Relaxed structures: I-4 Cu2ZnSnS4(100) on Cmc21 Bi2GeO5(100)

1 cell of Cu2ZnSnS4(100) on 2 of Bi2GeO5(100), with [010] along [010]; the film is strained by +1.6% and −0.5% in the plane and −0.7% along its normal. The learned potential PET-MAD placed the film on the substrate, for up to three pairs of terminations. DFT then relaxed up to 6 Å on each side of the interface, with the rest of the substrate held and the rest of the film rigid, and the same atoms of each slab alone.

The interface (24 Bi, 18 Cu, 12 Ge, 60 O, 36 S, 9 Sn and 9 Zn atoms), relaxed in r2SCAN+rVV10:
168
Lattice="0 5.4836 0 -10.712 0 0 0 0 61.44" pbc="T T F"
O -6.224 0.635 6.87
O -0.868 0.635 6.87
O -8.902 4.865 6.868
O -3.546 4.865 6.868
Bi -8.064 1.027 7.762
Bi -2.708 1.027 7.762
Bi -5.386 4.469 7.757
Bi -0.03 4.469 7.757
O -9.979 0.476 9.249
O -4.623 0.476 9.249
O -7.3 5.013 9.247
O -1.944 5.013 9.247
O -6.765 2.351 10.081
O -1.409 2.351 10.081
O -9.443 3.139 10.079
O -4.087 3.139 10.079
Ge -10.486 1.696 10.368
Ge -5.13 1.696 10.368
Ge -7.808 3.795 10.367
Ge -2.452 3.795 10.367
O -10.35 1.156 12.015
O -4.994 1.156 12.015
O -7.672 4.335 12.013
O -2.316 4.335 12.013
Bi -8.017 1.226 13.013
Bi -2.661 1.226 13.013
Bi -10.695 4.258 13.013
Bi -5.339 4.258 13.013
O -6.573 0.052 14.283
O -1.217 0.052 14.283
O -9.251 2.69 14.313
O -3.895 2.69 14.313
O -6.573 2.794 14.313
O -1.217 2.794 14.313
O -9.251 5.431 14.283
O -3.895 5.431 14.283
Bi -10.695 1.516 15.583
Bi -5.339 1.516 15.583
Bi -8.017 3.968 15.583
Bi -2.661 3.968 15.583
O -7.582 1.806 16.696
O -2.226 1.806 16.696
O -10.26 3.678 16.696
O -4.904 3.678 16.696
O -9.58 0.492 18.216
O -4.224 0.492 18.216
Ge -7.868 1.027 18.216
Ge -2.512 1.027 18.216
Ge -10.546 4.457 18.216
Ge -5.19 4.457 18.216
O -6.902 4.992 18.216
O -1.546 4.992 18.216
O -7.582 1.806 19.736
O -2.226 1.806 19.736
O -10.26 3.678 19.736
O -4.904 3.678 19.736
Bi -10.695 1.516 20.849
Bi -5.339 1.516 20.849
Bi -8.017 3.968 20.849
Bi -2.661 3.968 20.849
O -6.573 0.052 22.148
O -1.217 0.052 22.148
O -9.251 2.69 22.119
O -3.895 2.69 22.119
O -6.573 2.794 22.119
O -1.217 2.794 22.119
O -9.251 5.431 22.148
O -3.895 5.431 22.148
Bi -8.017 1.226 23.418
Bi -2.661 1.226 23.418
Bi -10.695 4.258 23.418
Bi -5.339 4.258 23.418
O -10.526 1.273 24.301
O -2.252 4.358 24.408
O -7.65 4.465 24.466
O -4.861 0.87 24.642
Ge -10.534 1.737 25.967
Ge -7.814 3.747 26.033
Ge -2.526 3.818 26.03
Ge -5.154 1.69 26.143
O -6.859 2.232 26.075
O -4.194 3.204 26.121
O -9.473 3.165 26.247
O -1.415 2.447 26.453
O -9.919 0.473 26.957
O -2.329 5.026 27.247
O -7.307 4.67 27.416
O -4.923 0.997 27.714
Bi -8.274 0.98 28.53
Bi -0.195 4.176 28.59
Bi -5.354 4.455 28.798
Bi -2.662 0.98 28.967
S -0.06 1.883 29.72
O -9.229 4.916 29.828
O -6.765 0.045 29.873
O -1.791 4.73 29.859
O -4.142 0.164 30.351
S -6.662 2.675 30.393
Sn -7.925 4.465 31.343
Zn -5.258 1.234 31.536
Cu -2.76 4.25 31.487
Cu -0.076 1.797 31.912
S -4.002 2.953 32.715
S -1.31 0.188 32.821
S -9.317 3.074 32.927
S -6.666 0.22 33.049
Cu -7.996 1.689 34.203
Sn -2.608 1.655 34.245
Cu -5.241 4.287 34.166
Zn -10.653 4.422 34.24
S -9.361 0.384 35.521
S -6.586 2.968 35.479
S -4.028 0.181 35.571
S -1.233 3.079 35.654
Zn -5.308 1.649 36.889
Cu -10.657 1.652 36.884
Sn -7.982 4.389 36.895
Cu -2.627 4.393 36.895
S -1.237 0.244 38.151
S -4.01 3.092 38.186
S -6.597 0.325 38.31
S -9.371 2.939 38.275
Sn -2.626 1.647 39.575
Cu -7.982 1.651 39.575
Zn -10.664 4.391 39.569
Cu -5.301 4.393 39.563
S -6.593 2.986 40.83
S -9.366 0.351 40.866
S -4.015 0.197 40.955
S -1.241 3.067 40.99
Zn -5.308 1.649 42.248
Cu -10.657 1.652 42.243
Sn -7.982 4.389 42.254
Cu -2.627 4.393 42.254
S -1.237 0.244 43.51
S -4.01 3.092 43.545
S -9.371 2.939 43.634
S -6.597 0.325 43.669
Sn -2.626 1.647 44.934
Cu -7.982 1.651 44.934
Zn -10.664 4.391 44.928
Cu -5.301 4.393 44.922
S -9.366 0.351 46.225
S -6.593 2.986 46.189
S -4.015 0.197 46.313
S -1.241 3.067 46.348
Zn -5.308 1.649 47.607
Cu -10.657 1.652 47.602
Sn -7.982 4.389 47.613
Cu -2.627 4.393 47.613
S -1.218 0.213 48.856
S -4.034 3.127 48.887
S -6.601 0.333 49.03
S -9.361 2.935 48.992
Sn -2.61 1.673 50.223
Cu -7.965 1.657 50.347
Zn -10.619 4.401 50.317
Cu -5.285 4.417 50.31
S -9.294 0.28 51.614
S -6.66 3.094 51.58
S -4.091 0.373 51.677
S -1.122 2.917 51.732
Cu -2.607 4.394 52.043
Zn -5.915 1.395 52.805
Cu -10.087 1.909 52.863
Sn -8.058 4.35 53.269
S -6.495 0.163 54.502
S -9.504 3.083 54.57

The strained slab of I-4 Cu2ZnSnS4(100) alone (18 Cu, 36 S, 9 Sn and 9 Zn atoms), relaxed in r2SCAN+rVV10:
72
Lattice="0 5.4836 0 -10.712 0 0 0 0 38.4" pbc="T T F"
S -9.524 0.235 6.888
S -6.494 3.147 6.955
Sn -8.053 4.461 8.174
Cu -10.051 1.424 8.61
Zn -5.894 1.925 8.657
Cu -2.622 4.437 9.386
S -1.113 0.414 9.696
S -4.064 2.936 9.774
S -9.269 3.05 9.845
S -6.642 0.219 9.869
Cu -7.951 1.647 11.099
Zn -10.612 4.418 11.119
Cu -5.258 4.372 11.133
Sn -2.589 1.634 11.238
S -6.594 2.989 12.416
S -9.35 0.388 12.455
S -4.03 0.191 12.563
S -1.212 3.122 12.584
Cu -10.651 1.673 13.833
Zn -5.303 1.671 13.838
Sn -7.977 4.41 13.844
Cu -2.621 4.415 13.844
S -1.231 0.265 15.1
S -4.005 3.114 15.135
S -9.366 2.961 15.224
S -6.591 0.347 15.259
Cu -7.977 1.673 16.523
Sn -2.621 1.669 16.523
Zn -10.659 4.413 16.517
Cu -5.295 4.415 16.512
S -9.361 0.372 17.815
S -6.587 3.007 17.779
S -4.01 0.219 17.903
S -1.236 3.089 17.938
Cu -10.651 1.673 19.192
Zn -5.303 1.671 19.197
Sn -7.977 4.41 19.203
Cu -2.621 4.415 19.203
S -1.231 0.265 20.459
S -4.005 3.114 20.494
S -6.591 0.347 20.618
S -9.366 2.961 20.583
Cu -7.977 1.673 21.882
Sn -2.621 1.669 21.882
Zn -10.659 4.413 21.876
Cu -5.295 4.415 21.871
S -6.587 3.007 23.138
S -9.361 0.372 23.174
S -4.01 0.219 23.262
S -1.236 3.089 23.297
Cu -10.651 1.673 24.551
Zn -5.303 1.671 24.556
Sn -7.977 4.41 24.562
Cu -2.621 4.415 24.562
S -1.212 0.234 25.805
S -4.029 3.148 25.836
S -9.356 2.956 25.941
S -6.596 0.355 25.979
Sn -2.604 1.695 27.172
Cu -7.96 1.679 27.296
Zn -10.614 4.423 27.266
Cu -5.28 4.439 27.259
S -6.654 3.116 28.528
S -9.289 0.302 28.562
S -4.086 0.395 28.626
S -1.117 2.938 28.68
Cu -2.602 4.416 28.991
Zn -5.91 1.416 29.753
Cu -10.081 1.931 29.812
Sn -8.053 4.371 30.218
S -6.49 0.185 31.451
S -9.499 3.104 31.519

The interface (24 Bi, 18 Cu, 12 Ge, 60 O, 36 S, 9 Sn and 9 Zn atoms), relaxed in r2SCAN+rVV10:
168
Lattice="0 5.4836 0 -10.712 0 0 0 0 61.44" pbc="T T F"
O -6.224 0.635 6.859
O -0.868 0.635 6.859
O -8.902 4.865 6.857
O -3.546 4.865 6.857
Bi -5.386 4.469 7.746
Bi -0.03 4.469 7.746
Bi -8.064 1.027 7.751
Bi -2.708 1.027 7.751
O -9.979 0.476 9.238
O -4.623 0.476 9.238
O -7.3 5.013 9.236
O -1.944 5.013 9.236
O -6.765 2.351 10.07
O -1.409 2.351 10.07
O -9.443 3.139 10.068
O -4.087 3.139 10.068
Ge -10.486 1.696 10.357
Ge -5.13 1.696 10.357
Ge -7.808 3.795 10.355
Ge -2.452 3.795 10.355
O -10.35 1.156 12.004
O -4.994 1.156 12.004
O -7.672 4.335 12.002
O -2.316 4.335 12.002
Bi -8.017 1.226 13.002
Bi -2.661 1.226 13.002
Bi -10.695 4.258 13.002
Bi -5.339 4.258 13.002
O -6.573 0.052 14.272
O -1.217 0.052 14.272
O -9.251 2.69 14.302
O -3.895 2.69 14.302
O -6.573 2.794 14.302
O -1.217 2.794 14.302
O -9.251 5.431 14.272
O -3.895 5.431 14.272
Bi -10.695 1.516 15.572
Bi -5.339 1.516 15.572
Bi -8.017 3.968 15.572
Bi -2.661 3.968 15.572
O -7.582 1.806 16.685
O -2.226 1.806 16.685
O -10.26 3.678 16.685
O -4.904 3.678 16.685
O -9.58 0.492 18.205
O -4.224 0.492 18.205
Ge -7.868 1.027 18.205
Ge -2.512 1.027 18.205
Ge -10.546 4.457 18.205
Ge -5.19 4.457 18.205
O -6.902 4.992 18.205
O -1.546 4.992 18.205
O -7.582 1.806 19.725
O -2.226 1.806 19.725
O -10.26 3.678 19.725
O -4.904 3.678 19.725
Bi -10.695 1.516 20.838
Bi -5.339 1.516 20.838
Bi -8.017 3.968 20.838
Bi -2.661 3.968 20.838
O -6.573 0.052 22.137
O -1.217 0.052 22.137
O -9.251 2.69 22.108
O -3.895 2.69 22.108
O -6.573 2.794 22.108
O -1.217 2.794 22.108
O -9.251 5.431 22.137
O -3.895 5.431 22.137
Bi -8.017 1.226 23.407
Bi -2.661 1.226 23.407
Bi -10.695 4.258 23.407
Bi -5.339 4.258 23.407
O -2.335 4.363 24.339
O -7.751 4.392 24.381
O -4.912 1.037 24.512
O -10.339 1.096 24.486
Ge -7.873 3.784 25.998
Ge -2.479 3.84 25.985
Ge -10.546 1.728 26.089
Ge -5.152 1.76 26.071
O -6.863 2.305 26.122
O -4.159 3.264 26.22
O -1.477 2.377 26.268
O -9.517 3.184 26.341
O -2.016 5.06 27.115
O -7.314 4.855 27.22
O -10.082 0.643 27.377
O -4.899 0.875 27.528
Bi -7.911 1.033 28.525
Bi -0.405 4.635 28.672
Bi -2.973 1.359 28.822
Bi -5.393 4.23 28.852
O -3.538 4.984 29.54
O -9.056 4.957 29.558
O -1.018 0.791 29.764
O -6.395 0.289 29.912
S -8.301 3.535 30.122
S -4.458 2.439 30.773
Cu -0.939 0.5 31.807
Zn -5.791 0.749 31.757
Sn -2.732 4.038 31.859
Cu -8.618 3.414 32.229
S -7.231 1.997 33.141
S -10.117 4.791 33.074
S -1.932 1.976 33.194
S -4.697 4.861 33.209
Cu -5.939 3.402 34.448
Cu -3.314 0.697 34.502
Zn -0.628 3.32 34.514
Sn -8.667 0.617 34.554
S -4.684 2.007 35.77
S -1.913 4.841 35.782
S -7.243 4.66 35.884
S -10.009 2.077 35.951
Zn -5.96 0.66 37.182
Cu -0.612 0.662 37.177
Cu -8.642 3.404 37.188
Sn -3.286 3.4 37.189
S -10.031 4.738 38.444
S -7.258 2.103 38.48
S -1.897 1.95 38.568
S -4.671 4.819 38.603
Sn -8.642 0.658 39.868
Cu -3.286 0.662 39.868
Cu -5.968 3.404 39.857
Zn -0.604 3.402 39.862
S -4.676 1.996 41.124
S -7.253 4.691 41.248
S -1.902 4.845 41.159
S -10.027 2.078 41.283
Zn -5.96 0.66 42.541
Cu -0.612 0.662 42.536
Cu -8.642 3.404 42.547
Sn -3.286 3.4 42.547
S -7.258 2.103 43.839
S -10.031 4.738 43.803
S -1.897 1.95 43.927
S -4.671 4.819 43.962
Sn -8.642 0.658 45.227
Cu -3.286 0.662 45.227
Cu -5.968 3.404 45.216
Zn -0.604 3.402 45.221
S -4.676 1.996 46.483
S -1.902 4.845 46.518
S -10.027 2.078 46.642
S -7.253 4.691 46.607
Zn -5.96 0.66 47.9
Cu -0.612 0.662 47.895
Cu -8.642 3.404 47.906
Sn -3.286 3.4 47.906
S -7.259 2.135 49.188
S -10.042 4.74 49.164
S -1.847 1.978 49.289
S -4.689 4.79 49.304
Cu -3.234 0.598 50.499
Sn -8.658 0.693 50.549
Cu -5.986 3.404 50.647
Zn -0.623 3.479 50.641
S -4.609 1.932 51.718
S -2.056 4.731 51.947
S -7.266 4.802 51.956
S -9.919 2.178 52.09
Cu -0.98 1.006 52.632
Cu -8.003 2.968 53.007
Zn -5.83 0.666 53.223
Sn -3.014 2.828 53.401
S -5.077 4.075 54.497
S -6.547 2.54 54.605

The strained slab of I-4 Cu2ZnSnS4(100) alone (18 Cu, 36 S, 9 Sn and 9 Zn atoms), relaxed in r2SCAN+rVV10:
72
Lattice="0 5.4836 0 -10.712 0 0 0 0 38.4" pbc="T T F"
S -5.094 2.727 7.226
S -6.573 4.279 7.154
Sn -3.023 4.025 8.33
Zn -5.841 0.706 8.505
Cu -8.034 3.847 8.725
Cu -0.964 0.369 9.153
S -9.93 4.642 9.653
S -7.266 2.041 9.8
S -2.065 2.115 9.789
S -4.629 4.918 10.009
Zn -0.625 3.334 11.113
Cu -5.952 3.413 11.107
Sn -8.657 0.644 11.191
Cu -3.21 0.729 11.206
S -4.674 2.028 12.434
S -7.253 4.69 12.549
S -1.852 4.843 12.45
S -10.03 2.086 12.578
Zn -5.955 0.678 13.839
Cu -0.606 0.681 13.834
Cu -8.636 3.423 13.845
Sn -3.281 3.418 13.845
S -7.252 2.122 15.136
S -10.026 4.757 15.101
S -1.892 1.968 15.225
S -4.666 4.838 15.26
Sn -8.637 0.676 16.524
Cu -3.28 0.681 16.524
Cu -5.962 3.423 16.513
Zn -0.599 3.42 16.518
S -4.67 2.015 17.78
S -1.896 4.864 17.816
S -10.022 2.096 17.939
S -7.248 4.71 17.904
Zn -5.955 0.678 19.198
Cu -0.606 0.681 19.193
Cu -8.636 3.423 19.204
Sn -3.281 3.418 19.204
S -7.252 2.122 20.495
S -10.026 4.757 20.46
S -1.892 1.968 20.584
S -4.666 4.838 20.619
Sn -8.637 0.676 21.883
Cu -3.28 0.681 21.883
Cu -5.962 3.423 21.872
Zn -0.599 3.42 21.877
S -4.67 2.015 23.139
S -1.896 4.864 23.175
S -10.022 2.096 23.298
S -7.248 4.71 23.263
Zn -5.955 0.678 24.557
Cu -0.606 0.681 24.552
Cu -8.636 3.423 24.563
Sn -3.281 3.418 24.563
S -7.253 2.154 25.845
S -10.037 4.758 25.821
S -1.841 1.997 25.946
S -4.683 4.809 25.96
Cu -3.229 0.617 27.156
Sn -8.652 0.712 27.206
Cu -5.98 3.423 27.303
Zn -0.617 3.498 27.298
S -4.604 1.951 28.375
S -2.05 4.749 28.603
S -7.26 4.821 28.612
S -9.914 2.197 28.746
Cu -0.974 1.024 29.289
Cu -7.998 2.987 29.664
Zn -5.824 0.685 29.879
Sn -3.009 2.847 30.057
S -5.071 4.094 31.154
S -6.542 2.559 31.261
